Relaxed structures from a DFT study of these cases:
- Re (P63/mmc)
- pseudomorphic Re on bare ZrN(100)

They can include metastable forms and reference structures, such as a clean host or a free molecule. Learned potentials proposed many of the starting structures, and made any amorphous part.

Whole layers (N8ReZr8), relaxed in r2SCAN+rVV10 with the first 4 atoms held:
17
Lattice="2.693 -1.7953 0 1.7953 2.693 0 0 0 38.1" pbc="T T F"
Zr 0 0 2
N 2.244 0.449 2
N 0 0 4.289
Zr 2.244 0.449 4.289
Zr 0 0 6.579
N 2.244 0.449 6.589
N 0 0 8.866
Zr 2.244 0.449 8.876
N 2.244 0.449 11.145
Zr 0 0 11.172
Zr 2.244 0.449 13.42
N 0 0 13.481
Zr 0 0 15.761
N 2.244 0.449 15.75
N 0 0 17.906
Zr 2.244 0.449 18.149
Re 0 0 19.885

Whole layers (N8ReZr8, net moment 2 μB), relaxed in r2SCAN+rVV10 with the first 4 atoms held:
17
Lattice="2.693 -1.7953 0 1.7953 2.693 0 0 0 38.1" pbc="T T F"
Zr 0 0 2
N 2.244 0.449 2
N 0 0 4.289
Zr 2.244 0.449 4.289
Zr 0 0 6.573
N 2.244 0.449 6.593
N 0 0 8.86
Zr 2.244 0.449 8.881
N 2.244 0.449 11.143
Zr 0 0 11.171
Zr 2.244 0.449 13.421
N 0 0 13.5
N 2.244 0.449 15.734
Zr 0 0 15.851
N 0 0 17.962
Zr 2.244 0.449 18.474
Re 2.244 0.449 21.011

Whole layers (N8ReZr8, net moment 2.5 μB), relaxed in r2SCAN+rVV10 with the first 4 atoms held:
17
Lattice="2.693 -1.7953 0 1.7953 2.693 0 0 0 38.1" pbc="T T F"
Zr 0 0 2
N 2.244 0.449 2
N 0 0 4.289
Zr 2.244 0.449 4.289
Zr 0 0 6.578
N 2.244 0.449 6.589
N 0 0 8.867
Zr 2.244 0.449 8.876
N 2.244 0.449 11.142
Zr 0 0 11.175
Zr 2.244 0.449 13.422
N 0 0 13.491
Zr 0 0 15.812
N 2.244 0.449 15.769
N 0 0 17.92
Zr 2.244 0.449 18.392
Re 1.347 -0.898 20.673

Whole layers (N8ReZr8), relaxed in PBEsol with the first 4 atoms held:
17
Lattice="2.693 -1.7953 0 1.7953 2.693 0 0 0 38.1" pbc="T T F"
Zr 0 0 2
N 2.244 0.449 2
N 0 0 4.289
Zr 2.244 0.449 4.289
Zr 0 0 6.558
N 2.244 0.449 6.564
N 0 0 8.823
Zr 2.244 0.449 8.836
Zr 0 0 11.105
N 2.244 0.449 11.092
Zr 2.244 0.449 13.35
N 0 0 13.391
Zr 0 0 15.655
N 2.244 0.449 15.651
N 0 0 17.806
Zr 2.244 0.449 17.981
Re 0 0 19.746

Whole layers (N8ReZr8), relaxed in rev-vdW-DF2 with the first 4 atoms held:
17
Lattice="2.693 -1.7953 0 1.7953 2.693 0 0 0 38.1" pbc="T T F"
Zr 0 0 2
N 2.244 0.449 2
N 0 0 4.289
Zr 2.244 0.449 4.289
Zr 0 0 6.582
N 2.244 0.449 6.587
N 0 0 8.868
Zr 2.244 0.449 8.877
Zr 0 0 11.17
N 2.244 0.449 11.152
Zr 2.244 0.449 13.43
N 0 0 13.475
Zr 0 0 15.756
N 2.244 0.449 15.756
N 0 0 17.923
Zr 2.244 0.449 18.121
Re 0 0 19.897

Whole layers (N8ReZr8), relaxed in RPBE with the first 4 atoms held:
17
Lattice="2.693 -1.7953 0 1.7953 2.693 0 0 0 38.1" pbc="T T F"
Zr 0 0 2
N 2.244 0.449 2
N 0 0 4.289
Zr 2.244 0.449 4.289
Zr 0 0 6.617
N 2.244 0.449 6.62
N 0 0 8.932
Zr 2.244 0.449 8.938
N 2.244 0.449 11.241
Zr 0 0 11.265
Zr 2.244 0.449 13.549
N 0 0 13.598
Zr 0 0 15.908
N 2.244 0.449 15.906
N 0 0 18.097
Zr 2.244 0.449 18.312
Re 0 0 20.095

Whole layers (N8Re2Zr8), relaxed in r2SCAN+rVV10 with the first 4 atoms held:
18
Lattice="2.693 -1.7953 0 1.7953 2.693 0 0 0 38.1" pbc="T T F"
Zr 0 0 2
N 2.244 0.449 2
N 0 0 4.289
Zr 2.244 0.449 4.289
Zr 0 0 6.585
N 2.244 0.449 6.583
N 0 0 8.867
Zr 2.244 0.449 8.871
Zr 0 0 11.164
N 2.244 0.449 11.151
N 0 0 13.449
Zr 2.244 0.449 13.433
Zr 0 0 15.71
N 2.244 0.449 15.772
N 0 0 17.938
Zr 2.244 0.449 18.087
Re 0 0 20.041
Re 2.244 0.449 21.23

Whole layers (N8Re2Zr8), relaxed in r2SCAN+rVV10 with the first 4 atoms held:
18
Lattice="2.693 -1.7953 0 1.7953 2.693 0 0 0 38.1" pbc="T T F"
Zr 0 0 2
N 2.244 0.449 2
N 0 0 4.289
Zr 2.244 0.449 4.289
Zr 0 0 6.587
N 2.244 0.449 6.582
Zr 2.244 0.449 8.871
N 1.795 2.693 8.868
Zr 0 0 11.162
N 2.244 0.448 11.162
Zr 2.243 0.446 13.448
N 1.793 2.69 13.441
Zr 1.786 2.679 15.747
N 2.24 0.442 15.812
N 0.008 0.012 17.93
Zr 2.218 0.41 18.174
Re 2.821 1.314 20.852
Re 0.607 0.911 21.96

Whole layers (N8Re2Zr8), relaxed in PBEsol with the first 4 atoms held:
18
Lattice="2.693 -1.7953 0 1.7953 2.693 0 0 0 38.1" pbc="T T F"
Zr 0 0 2
N 2.244 0.449 2
N 0 0 4.289
Zr 2.244 0.449 4.289
Zr 0 0 6.563
N 2.244 0.449 6.561
N 0 0 8.825
Zr 2.244 0.449 8.834
Zr 0 0 11.104
N 2.244 0.449 11.096
N 0 0 13.374
Zr 2.244 0.449 13.358
Zr 0 0 15.62
N 2.244 0.449 15.672
N 0 0 17.839
Zr 2.244 0.449 17.949
Re 0 0 19.911
Re 2.244 0.449 21.098

Whole layers (N8Re2Zr8), relaxed in rev-vdW-DF2 with the first 4 atoms held:
18
Lattice="2.693 -1.7953 0 1.7953 2.693 0 0 0 38.1" pbc="T T F"
Zr 0 0 2
N 2.244 0.449 2
N 0 0 4.289
Zr 2.244 0.449 4.289
Zr 0 0 6.587
N 2.244 0.449 6.584
N 0 0 8.869
Zr 2.244 0.449 8.874
Zr 0 0 11.166
N 2.244 0.449 11.158
Zr 2.244 0.449 13.441
N 0 0 13.452
Zr 0 0 15.715
N 2.244 0.449 15.778
N 0 0 17.953
Zr 2.244 0.449 18.078
Re 0 0 20.056
Re 2.244 0.449 21.267

Whole layers (N8Re2Zr8), relaxed in RPBE with the first 4 atoms held:
18
Lattice="2.693 -1.7953 0 1.7953 2.693 0 0 0 38.1" pbc="T T F"
Zr 0 0 2
N 2.244 0.449 2
N 0 0 4.289
Zr 2.244 0.449 4.289
Zr 0 0 6.623
N 2.244 0.449 6.616
N 0 0 8.933
Zr 2.244 0.449 8.934
N 2.244 0.449 11.249
Zr 0 0 11.257
N 0 0 13.567
Zr 2.244 0.449 13.564
Zr 0 0 15.857
N 2.244 0.449 15.933
N 0 0 18.13
Zr 2.244 0.449 18.264
Re 0 0 20.259
Re 2.244 0.449 21.496

Whole layers (N8Re3Zr8), relaxed in r2SCAN+rVV10 with the first 4 atoms held:
19
Lattice="2.693 -1.7953 0 1.7953 2.693 0 0 0 38.1" pbc="T T F"
Zr 0 0 2
N 2.244 0.449 2
N 0 0 4.289
Zr 2.244 0.449 4.289
N 2.244 0.448 6.586
Zr 1.795 2.692 6.582
Zr 2.243 0.447 8.871
N 1.795 2.692 8.873
N 2.243 0.447 11.142
Zr 1.794 2.691 11.181
Zr 2.242 0.446 13.424
N 1.794 2.69 13.47
Zr 1.793 2.69 15.735
N 2.242 0.445 15.781
N 1.793 2.689 17.907
Zr 2.242 0.445 18.148
Re 1.792 2.688 20.011
Re 2.241 0.445 21.595
Re 1.792 2.687 22.752

Whole layers (N8Re3Zr8), relaxed in r2SCAN+rVV10 with the first 4 atoms held:
19
Lattice="2.693 -1.7953 0 1.7953 2.693 0 0 0 38.1" pbc="T T F"
Zr 0 0 2
N 2.244 0.449 2
N 0 0 4.289
Zr 2.244 0.449 4.289
Zr 0 0 6.582
N 2.245 0.449 6.586
N 0.001 0 8.873
Zr 2.245 0.449 8.871
N 2.245 0.449 11.142
Zr 0.001 0 11.181
Zr 2.246 0.449 13.425
N 0.001 0 13.47
Zr 0.003 0 15.735
N 2.247 0.449 15.781
N 0.002 0.001 17.908
Zr 2.245 0.451 18.149
Re 0.032 -0.02 20.01
Re 2.226 0.465 21.595
Re 0.048 -0.031 22.759

Whole layers (N8Re3Zr8), relaxed in PBEsol with the first 4 atoms held:
19
Lattice="2.693 -1.7953 0 1.7953 2.693 0 0 0 38.1" pbc="T T F"
Zr 0 0 2
N 2.244 0.449 2
N 0 0 4.289
Zr 2.244 0.449 4.289
Zr 2.692 -1.795 6.562
N 2.244 0.449 6.562
N 2.692 -1.794 8.831
Zr 2.243 0.45 8.832
Zr 2.691 -1.794 11.116
N 2.243 0.45 11.091
N 2.691 -1.794 13.385
Zr 2.242 0.45 13.355
Zr 2.69 -1.793 15.637
N 2.242 0.451 15.687
N 2.691 -1.793 17.81
Zr 2.242 0.451 17.996
Re 2.689 -1.792 19.88
Re 2.241 0.451 21.452
Re 2.688 -1.792 22.599

Whole layers (N8Re3Zr8), relaxed in rev-vdW-DF2 with the first 4 atoms held:
19
Lattice="2.693 -1.7953 0 1.7953 2.693 0 0 0 38.1" pbc="T T F"
Zr 0 0 2
N 2.244 0.449 2
N 0 0 4.289
Zr 2.244 0.449 4.289
Zr 0 0 6.586
N 2.244 0.449 6.585
N 0 0 8.875
Zr 2.244 0.449 8.873
Zr 0.001 0 11.18
N 2.245 0.448 11.151
Zr 2.245 0.448 13.436
N 0.001 -0.001 13.466
Zr 0 0 15.735
N 2.245 0.448 15.79
N 0.001 0 17.924
Zr 2.245 0.448 18.132
Re 2.689 -1.791 20.021
Re 2.249 0.444 21.614
Re 2.686 -1.788 22.786

Whole layers (N8Re3Zr8), relaxed in RPBE with the first 4 atoms held:
19
Lattice="2.693 -1.7953 0 1.7953 2.693 0 0 0 38.1" pbc="T T F"
Zr 0 0 2
N 2.244 0.449 2
N 0 0 4.289
Zr 2.244 0.449 4.289
Zr 0 0 6.621
N 2.244 0.449 6.617
N 0 0 8.939
Zr 2.245 0.449 8.932
N 2.245 0.449 11.24
Zr 0.001 0 11.272
N 0 0 13.585
Zr 2.245 0.449 13.554
Zr 0.001 -0.001 15.88
N 2.245 0.448 15.939
N 2.692 -1.795 18.099
Zr 2.242 0.45 18.319
Re 1.816 2.678 20.218
Re 2.218 0.468 21.834
Re 1.827 2.671 23.038
